Relaxed structures from a DFT study of the bcc W(110) / Al-terminated θ-CuAl2(110) junction

They can include metastable forms and reference structures, such as a clean host or a free molecule. Learned potentials proposed many of the starting structures, and made any amorphous part.

The stack (Al44Cu26W55), relaxed in r2SCAN under constraints:
125
Lattice="8.2951 0 0 0.3926 9.6181 0 0 0 36" pbc="T T F"
W 1.526 0.437 6.5
W 4.578 1.312 6.5
W 7.63 2.186 6.5
W 2.387 3.06 6.5
W 5.439 3.935 6.5
W 0.196 4.809 6.5
W 3.248 5.683 6.5
W 6.3 6.558 6.5
W 1.057 7.432 6.5
W 4.11 8.307 6.5
W 7.162 9.181 6.5
W 0 0 8.721
W 3.052 0.874 8.721
W 6.104 1.749 8.721
W 0.861 2.623 8.721
W 3.913 3.498 8.721
W 6.965 4.372 8.721
W 1.722 5.246 8.721
W 4.774 6.121 8.721
W 7.827 6.995 8.721
W 2.583 7.869 8.721
W 5.636 8.744 8.721
W 5.435 3.927 10.947
W 3.248 5.678 10.943
W 6.3 6.556 10.946
W 1.054 7.431 10.943
W 4.11 8.309 10.945
W 7.164 9.185 10.947
W 1.528 0.441 10.952
W 4.578 1.312 10.957
W 7.628 2.184 10.955
W 2.383 3.057 10.956
W 8.488 4.804 10.951
W 4.78 6.108 13.144
W 2.58 7.865 13.133
W 3.053 0.881 13.179
W 6.094 1.746 13.184
W 0.857 2.617 13.183
W 3.902 3.491 13.171
W 6.967 4.361 13.16
W 1.712 5.237 13.156
W 7.822 6.996 13.16
W 5.646 8.751 13.153
W 0.394 9.614 13.17
W 3.229 5.677 15.341
W 6.304 6.565 15.336
W 4.139 8.297 15.267
W 1.544 0.418 15.373
W 7.641 2.18 15.382
W 2.341 3.071 15.424
W 5.429 3.933 15.352
W 8.442 4.815 15.35
W 1.08 7.429 15.361
W 7.189 9.194 15.386
W 4.54 1.313 15.45
Cu 4.682 6.197 17.439
Cu 7.871 7.064 17.437
Al 2.732 7.921 17.431
Al 5.569 8.653 17.395
Al 4.005 3.726 17.505
Al 6.763 4.599 17.536
Al 1.686 5.367 17.456
Al 6.162 1.73 17.599
Cu 0.494 3.056 17.595
Al 0.481 9.529 17.583
Al 2.688 1.344 17.655
Cu 2.349 3.751 19.274
Cu 8.468 5.014 19.333
Cu 6.407 6.435 19.287
Cu 6.927 8.927 19.347
Cu 4.386 7.819 19.381
Cu 2.377 9.283 19.427
Al 0.765 1.896 19.729
Cu 6.927 3.047 19.669
Al 4.423 0.732 19.777
Al 0.608 7.446 19.756
Al 4.246 5.27 19.873
Al 6.949 0.654 21.315
Al 6.934 5.135 21.322
Al 1.604 5.257 21.318
Al 2.975 7.607 21.364
Al 5.878 7.784 21.376
Al 2.757 2.727 21.465
Al 5.383 2.872 21.48
Al 1.429 0.423 21.661
Al 8.275 2.817 22.492
Al 4.111 0.47 22.6
Al 8.55 7.634 22.645
Al 4.233 5.227 22.664
Cu 6.398 6.437 23.442
Cu 8.197 0.407 23.544
Cu 6.19 1.634 23.515
Cu 2.102 4.041 23.497
Cu 8.384 5.204 23.451
Cu 4.398 7.656 23.474
Cu 4.141 2.846 23.583
Cu 2.354 8.786 23.584
Al 2.04 1.622 24.282
Al 6.286 4.026 24.282
Al 2.236 6.431 24.282
Al 6.482 8.836 24.282
Al 4.781 1.559 25.631
Al 7.594 1.685 25.631
Al 0.731 3.963 25.631
Al 3.545 4.09 25.631
Al 4.977 6.368 25.631
Al 7.79 6.494 25.631
Al 0.928 8.772 25.631
Al 3.741 8.899 25.631
Al 2.04 1.622 26.98
Al 6.286 4.026 26.98
Al 2.236 6.431 26.98
Al 6.482 8.836 26.98
Cu 8.212 0.42 27.763
Cu 6.187 1.622 27.775
Cu 4.163 2.824 27.763
Cu 2.138 4.026 27.775
Cu 8.408 5.229 27.763
Cu 6.384 6.431 27.775
Cu 4.359 7.633 27.763
Cu 2.334 8.836 27.775
Al 4.065 0.42 28.558
Al 8.31 2.824 28.558
Al 4.261 5.229 28.558
Al 8.507 7.633 28.558

The stack (Al44Cu26W55), relaxed in r2SCAN under constraints:
125
Lattice="8.2951 0 0 0.3926 9.6181 0 0 0 36" pbc="T T F"
W 1.526 0.437 6.5
W 4.578 1.312 6.5
W 7.63 2.186 6.5
W 2.387 3.06 6.5
W 5.439 3.935 6.5
W 0.196 4.809 6.5
W 3.248 5.683 6.5
W 6.3 6.558 6.5
W 1.057 7.432 6.5
W 4.11 8.307 6.5
W 7.162 9.181 6.5
W 0 0 8.721
W 3.052 0.874 8.721
W 6.104 1.749 8.721
W 0.861 2.623 8.721
W 3.913 3.498 8.721
W 6.965 4.372 8.721
W 1.722 5.246 8.721
W 4.774 6.121 8.721
W 7.827 6.995 8.721
W 2.583 7.869 8.721
W 5.636 8.744 8.721
W 1.523 0.432 10.944
W 4.576 1.307 10.945
W 7.635 2.186 10.942
W 2.39 3.063 10.946
W 5.443 3.937 10.945
W 0.199 4.812 10.952
W 3.249 5.686 10.952
W 6.301 6.558 10.952
W 1.058 7.429 10.956
W 4.108 8.304 10.952
W 7.161 9.175 10.951
W 6.096 1.743 13.138
W 0.877 2.62 13.146
W 3.051 0.874 13.152
W 3.914 3.505 13.153
W 6.976 4.384 13.156
W 1.73 5.252 13.178
W 4.777 6.127 13.172
W 7.825 6.994 13.183
W 2.577 7.867 13.171
W 5.636 8.734 13.175
W 8.681 9.613 13.163
W 4.582 1.307 15.318
W 7.625 2.189 15.291
W 5.429 3.935 15.312
W 1.521 0.439 15.36
W 2.432 3.063 15.379
W 0.265 4.804 15.374
W 3.26 5.695 15.401
W 6.305 6.557 15.418
W 0.991 7.428 15.398
W 4.088 8.312 15.374
W 7.134 9.185 15.383
Al 6.191 1.689 17.412
Al 0.743 2.59 17.398
Al 6.924 4.434 17.393
Cu 0.071 0.134 17.486
Al 2.989 1.014 17.476
Cu 4.158 3.406 17.527
Al 2.41 8.007 17.507
Cu 5.405 9.002 17.519
Al 4.747 6.343 17.594
Al 1.989 5.109 17.689
Al 7.582 7.451 17.694
Cu 6.639 0.081 19.274
Cu 4.503 1.467 19.323
Cu 2.414 2.767 19.254
Cu 0.315 4.088 19.324
Cu 6.644 5.692 19.428
Cu 6.285 3.112 19.466
Cu 3.166 6.888 19.473
Al 4.241 4.537 19.818
Al 0.295 1.451 19.889
Al 0.717 6.508 19.906
Al 4.883 8.616 19.991
Al 3.025 1.299 21.313
Al 2.137 8.526 21.306
Al 5.978 1.456 21.367
Al 1.796 3.849 21.398
Al 7.664 8.604 21.371
Al 7.343 3.971 21.467
Al 6.022 6.438 21.608
Al 3.218 6.083 21.716
Al 0.393 1.417 22.663
Al 4.646 3.856 22.666
Al 0.57 6.25 22.695
Al 4.792 8.653 22.739
Cu 6.557 0.247 23.521
Cu 4.543 1.451 23.489
Cu 2.51 2.603 23.492
Cu 0.483 3.814 23.572
Cu 6.763 5.046 23.585
Cu 2.68 7.484 23.605
Cu 0.667 8.663 23.55
Cu 4.713 6.242 23.654
Al 2.404 0.233 24.335
Al 6.649 2.638 24.335
Al 2.6 5.042 24.335
Al 6.846 7.447 24.335
Al 5.144 0.17 25.684
Al 7.958 0.296 25.684
Al 1.095 2.575 25.684
Al 3.908 2.701 25.684
Al 5.341 4.979 25.684
Al 8.154 5.106 25.684
Al 1.291 7.384 25.684
Al 4.105 7.51 25.684
Al 2.404 0.233 27.032
Al 6.649 2.638 27.032
Al 2.6 5.042 27.032
Al 6.846 7.447 27.032
Cu 6.551 0.233 27.828
Cu 4.526 1.436 27.815
Cu 2.502 2.638 27.828
Cu 0.477 3.84 27.815
Cu 6.747 5.042 27.828
Cu 4.723 6.245 27.815
Cu 2.698 7.447 27.828
Cu 0.673 8.649 27.815
Al 0.379 1.436 28.611
Al 4.625 3.84 28.611
Al 0.575 6.245 28.611
Al 4.821 8.649 28.611

The stack (Al44Cu26W55), relaxed in r2SCAN under constraints:
125
Lattice="8.2951 0 0 0.3926 9.6181 0 0 0 36" pbc="T T F"
W 1.526 0.437 6.5
W 4.578 1.312 6.5
W 7.63 2.186 6.5
W 2.387 3.06 6.5
W 5.439 3.935 6.5
W 0.196 4.809 6.5
W 3.248 5.683 6.5
W 6.3 6.558 6.5
W 1.057 7.432 6.5
W 4.11 8.307 6.5
W 7.162 9.181 6.5
W 0 0 8.721
W 3.052 0.874 8.721
W 6.104 1.749 8.721
W 0.861 2.623 8.721
W 3.913 3.498 8.721
W 6.965 4.372 8.721
W 1.722 5.246 8.721
W 4.774 6.121 8.721
W 7.827 6.995 8.721
W 2.583 7.869 8.721
W 5.636 8.744 8.721
W 1.524 0.433 10.944
W 4.578 1.31 10.945
W 7.636 2.188 10.943
W 2.391 3.065 10.948
W 5.444 3.938 10.948
W 4.108 8.304 10.95
W 7.162 9.176 10.95
W 0.199 4.813 10.954
W 3.25 5.686 10.953
W 6.301 6.556 10.952
W 1.058 7.429 10.956
W 3.056 0.875 13.149
W 6.103 1.744 13.141
W 0.874 2.621 13.152
W 3.916 3.506 13.158
W 6.977 4.38 13.163
W 1.73 5.247 13.183
W 4.775 6.122 13.179
W 7.826 6.989 13.182
W 2.577 7.863 13.168
W 5.64 8.73 13.163
W 8.683 9.614 13.16
W 4.596 1.31 15.303
W 7.623 2.177 15.315
W 5.441 3.934 15.333
W 1.531 0.443 15.351
W 2.435 3.062 15.376
W 0.273 4.803 15.383
W 3.264 5.699 15.422
W 6.305 6.552 15.426
W 0.99 7.425 15.378
W 4.097 8.31 15.359
W 7.126 9.176 15.366
Cu 0.023 0.124 17.42
Al 0.785 2.527 17.402
Al 6.957 4.366 17.421
Al 3.059 1 17.458
Al 6.179 1.662 17.463
Cu 4.167 3.386 17.528
Al 2.486 8.007 17.45
Cu 5.414 8.933 17.503
Al 1.997 5.023 17.713
Al 4.771 6.252 17.653
Al 7.567 7.364 17.706
Cu 6.624 0.005 19.291
Cu 4.568 1.432 19.346
Cu 2.472 2.697 19.275
Cu 0.277 3.882 19.337
Cu 0.898 8.397 19.371
Cu 6.608 5.502 19.456
Cu 3.011 6.836 19.477
Al 4.357 4.383 19.848
Al 0.39 1.301 19.914
Al 4.875 8.472 19.942
Al 0.67 6.128 20.128
Al 3.075 1.257 21.332
Al 5.979 1.356 21.377
Al 1.714 3.722 21.433
Al 7.193 3.782 21.387
Al 7.599 8.423 21.398
Al 2.15 8.504 21.449
Al 5.978 6.257 21.622
Al 3.169 5.97 21.709
Al 4.586 3.716 22.632
Al 0.319 1.313 22.704
Al 4.74 8.528 22.721
Al 0.497 6.114 22.817
Cu 6.483 0.113 23.534
Cu 4.474 1.323 23.533
Cu 2.451 2.496 23.524
Cu 0.408 3.684 23.592
Cu 6.69 4.897 23.603
Cu 2.627 7.35 23.635
Cu 0.607 8.546 23.58
Cu 4.658 6.116 23.665
Al 2.339 0.106 24.363
Al 6.585 2.51 24.363
Al 2.536 4.915 24.363
Al 6.781 7.32 24.363
Al 5.08 0.043 25.711
Al 7.894 0.169 25.711
Al 1.031 2.447 25.711
Al 3.844 2.574 25.711
Al 5.277 4.852 25.711
Al 8.09 4.978 25.711
Al 1.227 7.256 25.711
Al 4.041 7.383 25.711
Al 2.339 0.106 27.06
Al 6.585 2.51 27.06
Al 2.536 4.915 27.06
Al 6.781 7.32 27.06
Cu 4.462 1.308 27.843
Cu 0.413 3.713 27.843
Cu 4.659 6.117 27.843
Cu 0.609 8.522 27.843
Cu 6.487 0.106 27.856
Cu 2.438 2.51 27.856
Cu 6.683 4.915 27.856
Cu 2.634 7.32 27.856
Al 0.315 1.308 28.639
Al 4.56 3.713 28.639
Al 0.511 6.117 28.639
Al 4.757 8.522 28.639

The stack (Al44Cu26W55), relaxed in r2SCAN under constraints:
125
Lattice="8.2951 0 0 0.3926 9.6181 0 0 0 36" pbc="T T F"
W 1.526 0.437 6.5
W 4.578 1.312 6.5
W 7.63 2.186 6.5
W 2.387 3.06 6.5
W 5.439 3.935 6.5
W 0.196 4.809 6.5
W 3.248 5.683 6.5
W 6.3 6.558 6.5
W 1.057 7.432 6.5
W 4.11 8.307 6.5
W 7.162 9.181 6.5
W 0 0 8.721
W 3.052 0.874 8.721
W 6.104 1.749 8.721
W 0.861 2.623 8.721
W 3.913 3.498 8.721
W 6.965 4.372 8.721
W 1.722 5.246 8.721
W 4.774 6.121 8.721
W 7.827 6.995 8.721
W 2.583 7.869 8.721
W 5.636 8.744 8.721
W 7.633 2.185 10.949
W 5.433 3.933 10.949
W 0.199 4.808 10.946
W 3.249 5.683 10.949
W 6.299 6.559 10.944
W 1.059 7.43 10.95
W 7.163 9.184 10.945
W 1.53 0.437 10.952
W 4.577 1.313 10.951
W 2.388 3.059 10.953
W 4.107 8.309 10.951
W 6.96 4.374 13.133
W 7.829 7.002 13.144
W 5.635 8.745 13.15
W 0.013 0.001 13.164
W 3.047 0.88 13.188
W 6.102 1.752 13.153
W 0.871 2.623 13.17
W 3.898 3.497 13.179
W 1.738 5.243 13.176
W 4.765 6.115 13.165
W 2.59 7.865 13.171
W 7.677 2.204 15.317
W 5.429 3.926 15.343
W 8.488 4.83 15.293
W 6.282 6.553 15.3
W 7.167 9.184 15.323
W 1.54 0.43 15.4
W 4.567 1.304 15.371
W 3.223 5.672 15.446
W 1.087 7.428 15.38
W 4.125 8.299 15.372
W 2.36 3.054 15.494
Al 6.21 1.773 17.404
Al 6.943 4.468 17.37
Cu 7.753 6.906 17.385
Cu 4.964 6.121 17.513
Al 5.712 8.607 17.456
Al 8.661 9.221 17.48
Al 3.11 1.046 17.645
Cu 0.741 2.087 17.647
Al 3.956 3.734 17.604
Al 1.418 5.111 17.598
Al 2.764 7.709 17.584
Cu 3.165 5.726 19.225
Cu 1.956 9.477 19.321
Cu 7.437 0.871 19.419
Cu 4.92 2.139 19.405
Cu 7.339 3.222 19.396
Cu 7.407 5.683 19.429
Cu 6.989 8.182 19.508
Al 1.124 7.071 19.731
Al 5.241 4.613 19.907
Al 4.708 9.355 19.869
Al 1.323 2.29 20.071
Al 2.586 4.42 21.328
Al 4.067 6.877 21.306
Al 8.33 9.181 21.425
Al 3.777 1.968 21.537
Al 6.571 2.052 21.451
Al 8.111 4.375 21.452
Al 6.851 6.84 21.526
Al 2.738 9.316 21.612
Al 1.288 6.822 22.575
Al 5.328 4.416 22.663
Al 5.485 9.209 22.699
Al 1.112 2.016 22.817
Cu 7.243 0.79 23.524
Cu 1.216 4.442 23.537
Cu 5.245 2.004 23.588
Cu 3.243 3.251 23.577
Cu 7.462 5.606 23.577
Cu 5.418 6.812 23.552
Cu 3.374 7.965 23.563
Cu 1.354 9.202 23.615
Al 3.113 0.802 24.327
Al 7.359 3.206 24.327
Al 3.309 5.611 24.327
Al 7.555 8.015 24.327
Al 5.854 0.739 25.675
Al 0.372 0.865 25.675
Al 1.804 3.143 25.675
Al 4.618 3.269 25.675
Al 6.05 5.548 25.675
Al 0.568 5.674 25.675
Al 2.001 7.952 25.675
Al 4.814 8.078 25.675
Al 3.113 0.802 27.024
Al 7.359 3.206 27.024
Al 3.309 5.611 27.024
Al 7.555 8.015 27.024
Cu 7.261 0.802 27.82
Cu 5.236 2.004 27.807
Cu 3.211 3.206 27.82
Cu 1.186 4.409 27.807
Cu 7.457 5.611 27.82
Cu 5.432 6.813 27.807
Cu 3.407 8.015 27.82
Cu 1.383 9.218 27.807
Al 1.088 2.004 28.603
Al 5.334 4.409 28.603
Al 1.285 6.813 28.603
Al 5.53 9.218 28.603

The stack (Al44Cu26W55), relaxed in r2SCAN under constraints:
125
Lattice="8.2951 0 0 0.3926 9.6181 0 0 0 36" pbc="T T F"
W 1.526 0.437 6.5
W 4.578 1.312 6.5
W 7.63 2.186 6.5
W 2.387 3.06 6.5
W 5.439 3.935 6.5
W 0.196 4.809 6.5
W 3.248 5.683 6.5
W 6.3 6.558 6.5
W 1.057 7.432 6.5
W 4.11 8.307 6.5
W 7.162 9.181 6.5
W 0 0 8.721
W 3.052 0.874 8.721
W 6.104 1.749 8.721
W 0.861 2.623 8.721
W 3.913 3.498 8.721
W 6.965 4.372 8.721
W 1.722 5.246 8.721
W 4.774 6.121 8.721
W 7.827 6.995 8.721
W 2.583 7.869 8.721
W 5.636 8.744 8.721
W 7.626 2.18 10.947
W 2.387 3.056 10.948
W 5.438 3.934 10.946
W 8.49 4.808 10.946
W 3.25 5.684 10.943
W 6.301 6.563 10.948
W 1.06 7.438 10.946
W 1.527 0.436 10.954
W 4.575 1.31 10.955
W 4.114 8.31 10.954
W 7.161 9.184 10.952
W 1.718 5.25 13.143
W 0.002 -0.001 13.176
W 3.049 0.866 13.188
W 6.096 1.75 13.169
W 0.868 2.617 13.158
W 3.9 3.491 13.159
W 6.962 4.369 13.151
W 4.789 6.127 13.153
W 7.82 7.002 13.158
W 2.593 7.869 13.161
W 5.642 8.756 13.187
W 7.629 2.186 15.337
W 5.409 3.944 15.344
W 8.481 4.811 15.336
W 3.262 5.68 15.319
W 1.073 7.436 15.339
W 1.553 0.414 15.382
W 4.508 1.335 15.441
W 2.313 3.068 15.354
W 6.36 6.557 15.361
W 4.197 8.301 15.417
W 7.149 9.196 15.388
Al 6.162 1.937 17.417
Cu 1.932 5.262 17.447
Al 4.753 6.052 17.439
Al 2.566 7.734 17.426
Al 3.874 3.429 17.479
Cu 6.712 4.429 17.494
Al 8.123 6.625 17.545
Al 8.287 0.012 17.601
Al 0.529 3.109 17.563
Cu 2.236 1.486 17.728
Cu 6.306 8.175 17.731
Al 4.143 0.112 17.923
Cu 2.307 3.709 19.324
Cu 0.2 4.894 19.302
Cu 6.358 6.055 19.343
Cu 4.305 7.547 19.315
Cu 6.544 0.849 19.43
Cu 2.246 9.042 19.401
Al 6.574 3.374 19.847
Al 2.201 6.309 19.872
Al 2.744 1.523 20.137
Al 6.486 8.32 20.251
Al 5.056 1.288 21.443
Al 0.848 3.616 21.368
Al 3.7 3.77 21.387
Al 4.938 6.132 21.379
Al 7.852 6.163 21.372
Al 0.961 8.487 21.447
Al 7.765 1.353 21.497
Al 3.788 8.706 21.465
Al 6.326 3.712 22.618
Al 2.303 6.155 22.661
Al 2.086 1.343 22.777
Al 6.549 8.543 22.886
Cu 2.203 3.764 23.541
Cu 8.463 4.932 23.49
Cu 6.431 6.096 23.532
Cu 8.282 0.113 23.57
Cu 6.258 1.351 23.602
Cu 4.224 2.548 23.559
Cu 4.416 7.319 23.558
Cu 2.413 8.54 23.57
Al 4.125 0.128 24.335
Al 8.371 2.532 24.335
Al 4.322 4.937 24.335
Al 8.567 7.341 24.335
Al 6.866 0.064 25.683
Al 1.385 0.191 25.683
Al 2.817 2.469 25.683
Al 5.63 2.595 25.683
Al 7.063 4.873 25.683
Al 1.581 5 25.683
Al 3.013 7.278 25.683
Al 5.827 7.404 25.683
Al 4.125 0.128 27.032
Al 8.371 2.532 27.032
Al 4.322 4.937 27.032
Al 8.567 7.341 27.032
Cu 8.273 0.128 27.828
Cu 6.248 1.33 27.815
Cu 4.224 2.532 27.828
Cu 2.199 3.734 27.815
Cu 8.469 4.937 27.828
Cu 6.445 6.139 27.815
Cu 4.42 7.341 27.828
Cu 2.395 8.543 27.815
Al 2.101 1.33 28.611
Al 6.346 3.734 28.611
Al 2.297 6.139 28.611
Al 6.543 8.543 28.611

The stack (Al44Cu26W55), relaxed in r2SCAN under constraints:
125
Lattice="8.2951 0 0 0.3926 9.6181 0 0 0 36" pbc="T T F"
W 1.526 0.437 6.5
W 4.578 1.312 6.5
W 7.63 2.186 6.5
W 2.387 3.06 6.5
W 5.439 3.935 6.5
W 0.196 4.809 6.5
W 3.248 5.683 6.5
W 6.3 6.558 6.5
W 1.057 7.432 6.5
W 4.11 8.307 6.5
W 7.162 9.181 6.5
W 0 0 8.721
W 3.052 0.874 8.721
W 6.104 1.749 8.721
W 0.861 2.623 8.721
W 3.913 3.498 8.721
W 6.965 4.372 8.721
W 1.722 5.246 8.721
W 4.774 6.121 8.721
W 7.827 6.995 8.721
W 2.583 7.869 8.721
W 5.636 8.744 8.721
W 1.527 0.446 10.945
W 3.244 5.675 10.944
W 6.299 6.551 10.946
W 1.056 7.434 10.939
W 4.111 8.305 10.943
W 7.161 9.185 10.944
W 4.585 1.317 10.95
W 7.63 2.191 10.952
W 2.388 3.063 10.955
W 5.445 3.929 10.952
W 8.487 4.808 10.954
W 8.291 0.02 13.139
W 4.777 6.101 13.142
W 2.584 7.866 13.13
W 3.071 0.883 13.155
W 6.102 1.747 13.197
W 0.858 2.641 13.179
W 3.916 3.495 13.173
W 6.975 4.363 13.196
W 1.705 5.251 13.174
W 7.825 6.992 13.153
W 5.631 8.743 13.154
W 1.583 0.458 15.282
W 6.282 6.551 15.304
W 1.027 7.486 15.326
W 4.109 8.264 15.297
W 4.575 1.287 15.426
W 7.681 2.195 15.428
W 2.387 3.077 15.362
W 5.447 3.921 15.38
W 3.183 5.662 15.355
W 7.163 9.201 15.366
W 0.205 4.824 15.49
Al 4.675 6.384 17.37
Al 7.716 7.109 17.426
Al 0.567 9.551 17.419
Cu 5.711 8.721 17.496
Al 3.351 9.476 17.525
Al 6.235 1.5 17.601
Cu 1.835 1.897 17.629
Al 4.126 3.202 17.596
Cu 6.498 4.856 17.603
Al 2.121 6.958 17.635
Cu 2.104 4.516 17.709
Al 8.271 3.318 17.938
Cu 4.331 0.981 19.23
Cu 8.512 5.555 19.19
Cu 6.218 6.757 19.347
Cu 4.016 7.951 19.267
Cu 0.111 1.258 19.438
Cu 4.108 5.147 19.395
Al 6.857 9.213 19.721
Al 2.353 2.805 19.79
Al 6.452 4.224 19.995
Al 2.073 6.806 20.253
Al 3.574 9.4 21.237
Al 4.699 2.217 21.336
Al 7.672 6.958 21.322
Al 4.812 6.851 21.378
Al 0.789 9.306 21.371
Al 7.441 2.198 21.473
Al 0.584 4.49 21.455
Al 3.317 4.606 21.61
Al 1.879 2.183 22.492
Al 6.351 9.371 22.571
Al 6.12 4.529 22.722
Al 2.056 6.959 22.884
Cu 4.22 8.192 23.449
Cu 8.058 0.931 23.534
Cu 6.015 2.114 23.539
Cu 3.988 3.316 23.537
Cu 8.216 5.77 23.529
Cu 6.214 6.971 23.497
Cu 2.209 9.421 23.46
Cu 1.938 4.529 23.613
Al 3.899 0.946 24.295
Al 8.144 3.35 24.295
Al 4.095 5.755 24.295
Al 8.341 8.159 24.295
Al 6.639 0.882 25.644
Al 1.158 1.009 25.644
Al 2.59 3.287 25.644
Al 5.403 3.413 25.644
Al 6.836 5.692 25.644
Al 1.354 5.818 25.644
Al 2.786 8.096 25.644
Al 5.6 8.222 25.644
Al 3.899 0.946 26.993
Al 8.144 3.35 26.993
Al 4.095 5.755 26.993
Al 8.341 8.159 26.993
Cu 8.046 0.946 27.788
Cu 6.021 2.148 27.775
Cu 3.997 3.35 27.788
Cu 1.972 4.552 27.775
Cu 8.242 5.755 27.788
Cu 6.218 6.957 27.775
Cu 4.193 8.159 27.788
Cu 2.168 9.362 27.775
Al 1.874 2.148 28.571
Al 6.12 4.552 28.571
Al 2.07 6.957 28.571
Al 6.316 9.362 28.571

One of the parted halves (W55), relaxed in r2SCAN with the first 22 atoms held:
55
Lattice="8.2951 0 0 0.3926 9.6181 0 0 0 36" pbc="T T F"
W 1.526 0.437 6.5
W 4.578 1.312 6.5
W 7.63 2.186 6.5
W 2.387 3.06 6.5
W 5.439 3.935 6.5
W 0.196 4.809 6.5
W 3.248 5.683 6.5
W 6.3 6.558 6.5
W 1.057 7.432 6.5
W 4.11 8.307 6.5
W 7.162 9.181 6.5
W 0 0 8.721
W 3.052 0.874 8.721
W 6.104 1.749 8.721
W 0.861 2.623 8.721
W 3.913 3.498 8.721
W 6.965 4.372 8.721
W 1.722 5.246 8.721
W 4.774 6.121 8.721
W 7.827 6.995 8.721
W 2.583 7.869 8.721
W 5.636 8.744 8.721
W 1.526 0.437 10.945
W 4.578 1.311 10.945
W 7.63 2.186 10.945
W 2.387 3.06 10.945
W 5.439 3.934 10.945
W 0.196 4.809 10.945
W 3.248 5.683 10.945
W 6.3 6.557 10.945
W 1.057 7.432 10.945
W 4.109 8.306 10.945
W 7.161 9.181 10.945
W 0 -0.001 13.175
W 3.052 0.874 13.175
W 6.104 1.748 13.175
W 0.861 2.623 13.175
W 3.913 3.497 13.175
W 6.965 4.371 13.175
W 1.722 5.246 13.175
W 4.775 6.12 13.175
W 7.827 6.995 13.175
W 2.584 7.869 13.175
W 5.636 8.743 13.175
W 1.526 0.437 15.309
W 4.578 1.311 15.308
W 7.631 2.185 15.308
W 2.387 3.06 15.308
W 5.44 3.934 15.309
W 0.196 4.809 15.308
W 3.249 5.682 15.309
W 6.3 6.557 15.308
W 1.058 7.432 15.309
W 4.109 8.306 15.309
W 7.162 9.18 15.308

One of the parted halves (Al40Cu24), relaxed in r2SCAN with the first 28 atoms held:
64
Lattice="8.2951 0 0 0.3926 9.6181 0 0 0 36" pbc="T T F"
Al 2.339 0.106 24.363
Al 6.585 2.51 24.363
Al 2.536 4.915 24.363
Al 6.781 7.32 24.363
Al 5.08 0.043 25.711
Al 7.894 0.169 25.711
Al 1.031 2.447 25.711
Al 3.844 2.574 25.711
Al 5.277 4.852 25.711
Al 8.09 4.978 25.711
Al 1.227 7.256 25.711
Al 4.041 7.383 25.711
Al 2.339 0.106 27.06
Al 6.585 2.51 27.06
Al 2.536 4.915 27.06
Al 6.781 7.32 27.06
Cu 4.462 1.308 27.843
Cu 0.413 3.713 27.843
Cu 4.659 6.117 27.843
Cu 0.609 8.522 27.843
Cu 6.487 0.106 27.856
Cu 2.438 2.51 27.856
Cu 6.683 4.915 27.856
Cu 2.634 7.32 27.856
Al 0.315 1.308 28.639
Al 4.56 3.713 28.639
Al 0.511 6.117 28.639
Al 4.757 8.522 28.639
Al 2.338 0.104 18.816
Al 6.584 2.508 18.814
Al 2.534 4.913 18.815
Al 6.78 7.317 18.814
Cu 4.461 1.306 19.336
Cu 0.411 3.711 19.336
Cu 4.657 6.115 19.336
Cu 0.608 8.52 19.336
Cu 6.486 0.104 19.353
Cu 2.436 2.508 19.354
Cu 6.682 4.913 19.353
Cu 2.633 7.317 19.354
Al 0.313 1.307 20.066
Al 4.56 3.71 20.065
Al 0.509 6.115 20.065
Al 4.756 8.52 20.065
Al 3.064 1.258 21.468
Al 5.859 1.357 21.467
Al 7.31 3.663 21.467
Al 1.81 3.761 21.467
Al 3.26 6.067 21.468
Al 6.055 6.166 21.467
Al 7.506 8.471 21.467
Al 2.006 8.571 21.467
Al 0.314 1.308 22.778
Al 4.56 3.712 22.778
Al 0.511 6.117 22.778
Al 4.757 8.522 22.778
Cu 6.487 0.106 23.578
Cu 4.462 1.308 23.601
Cu 2.438 2.51 23.578
Cu 0.413 3.713 23.601
Cu 6.683 4.915 23.578
Cu 4.658 6.117 23.601
Cu 2.634 7.319 23.578
Cu 0.609 8.522 23.601
